Relaxed structures from a DFT study of gaseous PtCl4; name: platinum tetrachloride

They can include metastable forms and fragments. An ion may have rearranged or come apart. Learned potentials proposed many of the starting structures.

The neutral form of PtCl4 (4 Cl and 1 Pt atoms, triplet), relaxed in ωB97X-D3(BJ):
5
pbc="F F F"
Pt 0 0 0
Cl 2.095 -0.26 0.675
Cl -2.095 0.259 -0.674
Cl 0.019 2.086 0.747
Cl -0.019 -2.086 -0.748

The cation of PtCl4 (4 Cl and 1 Pt atoms, charge +1, doublet), relaxed in ωB97X-D3(BJ):
5
pbc="F F F"
Pt 0.548 0.055 0.27
Cl 2.457 0.201 1.206
Cl -1.511 -0.238 -0.784
Cl -0.182 2.042 0.849
Cl -1.312 -2.06 -1.54

The anion of PtCl4 (4 Cl and 1 Pt atoms, charge -1, doublet), relaxed in ωB97X-D3(BJ):
5
pbc="F F F"
Pt 0.001 0 0
Cl 2.119 -0.187 0.676
Cl -2.117 0.187 -0.676
Cl 0 2.229 0.61
Cl -0.003 -2.228 -0.61
